Relaxed point defects in Cu2Ga2TeSe3 (C2)

Each is one defect in a periodic cell, named by the atoms that it adds and removes. Nearby atoms may have rearranged, and its site needn't be the most stable one. Unless it was free, the lattice is the bulk crystal's, which may come from another functional.

Ga in place of one Te atom (Cu12Ga13Se18Te5, charge -2, atomic moments summing to 0.6 μB), relaxed in r2SCAN:
48
Lattice="3.768 -8.5615 5.1347 3.768 8.5615 5.1347 -5.1117 0 10.2456" pbc="T T T"
Se 1.254 -4.17 3.848
Se 1.241 1.546 3.857
Cu -0.541 0.036 4.445
Ga 3.764 -7.442 5.132
Cu 1.738 -2.849 5.816
Cu 1.791 2.852 5.8
Se -0.045 -1.312 6.407
Ga 4.309 -5.76 6.809
Ga 4.444 0.158 7.081
Ga 4.403 5.847 7.161
Se 2.499 -4.165 7.686
Se 2.513 1.545 7.697
Se 2.467 7.253 7.71
Ga 0.617 -5.531 8.245
Ga 0.562 0.182 8.27
Ga 0.579 5.834 8.279
Se -1.325 -4.202 8.967
Se 4.986 -1.356 8.952
Se -1.393 1.509 8.995
Cu 3.191 -2.86 9.582
Cu -3.149 -0.057 9.606
Cu 3.245 2.875 9.575
Te 1.212 -7.095 10.253
Te 1.212 -1.393 10.253
Te 1.211 4.248 10.255
Cu -0.77 -2.86 10.923
Cu 5.572 -0.06 10.904
Cu -0.826 2.869 10.932
Se 3.748 -4.201 11.54
Se 3.818 1.511 11.51
Se -2.564 -1.353 11.557
Ga 1.867 0.183 12.235
Ga 1.845 5.836 12.23
Ga 1.811 -5.532 12.26
Se -0.069 -4.162 12.818
Se -0.088 1.544 12.811
Se -0.046 7.256 12.8
Ga -1.977 5.847 13.346
Ga -2.018 0.159 13.43
Ga -1.874 -5.757 13.696
Se 2.469 -1.31 14.099
Cu 0.683 -2.846 14.69
Cu 0.629 2.852 14.708
Te -1.344 -1.431 15.377
Te -1.345 4.331 15.375
Cu 2.961 0.037 16.062
Se 1.173 -4.167 16.657
Se 1.182 1.549 16.652

Ga in place of one Cu atom (Cu11Ga13Se18Te6, charge +2), loosely relaxed in r2SCAN:
48
Lattice="3.768 -8.5615 5.1347 3.768 8.5615 5.1347 -5.1117 0 10.2456" pbc="T T T"
Se 1.253 -4.221 3.862
Se 1.252 1.522 3.853
Ga -0.603 0.034 4.452
Te 3.764 4.281 5.132
Cu 1.776 -2.861 5.778
Cu 1.768 2.861 5.822
Se -0.018 -1.34 6.413
Ga 4.354 -5.526 7.052
Ga 4.419 0.125 7.129
Ga 4.482 5.785 7.119
Se 2.479 -4.136 7.699
Se 2.516 1.549 7.68
Se 2.503 7.218 7.676
Ga 0.566 -5.54 8.165
Ga 0.619 0.204 8.318
Ga 0.523 5.823 8.315
Se -1.313 -4.201 8.961
Se 5.008 -1.342 9.007
Se -1.322 1.506 8.986
Cu 3.211 -2.839 9.592
Cu -3.105 -0.012 9.576
Cu 3.222 2.842 9.574
Te 1.203 -1.43 10.244
Te 1.214 4.248 10.248
Te 1.135 -7.076 10.274
Cu -0.781 -2.875 10.916
Cu 5.539 0.018 10.935
Cu -0.796 2.839 10.934
Se 3.759 -4.175 11.534
Se -2.565 -1.358 11.51
Se 3.732 1.493 11.515
Ga 1.82 0.134 12.234
Ga 1.773 5.805 12.236
Ga 1.891 -5.528 12.311
Se -0.06 -4.177 12.806
Se -0.081 1.54 12.827
Se -0.07 7.245 12.83
Ga -1.961 -5.593 13.383
Ga -1.914 0.057 13.389
Ga -1.987 5.846 13.4
Se 2.428 -1.343 14.11
Cu 0.661 -2.891 14.71
Cu 0.659 2.851 14.709
Te -1.331 -7.148 15.372
Te -1.324 -1.452 15.399
Cu 2.952 -0.048 16.073
Se 1.188 -4.209 16.674
Se 1.195 1.504 16.652
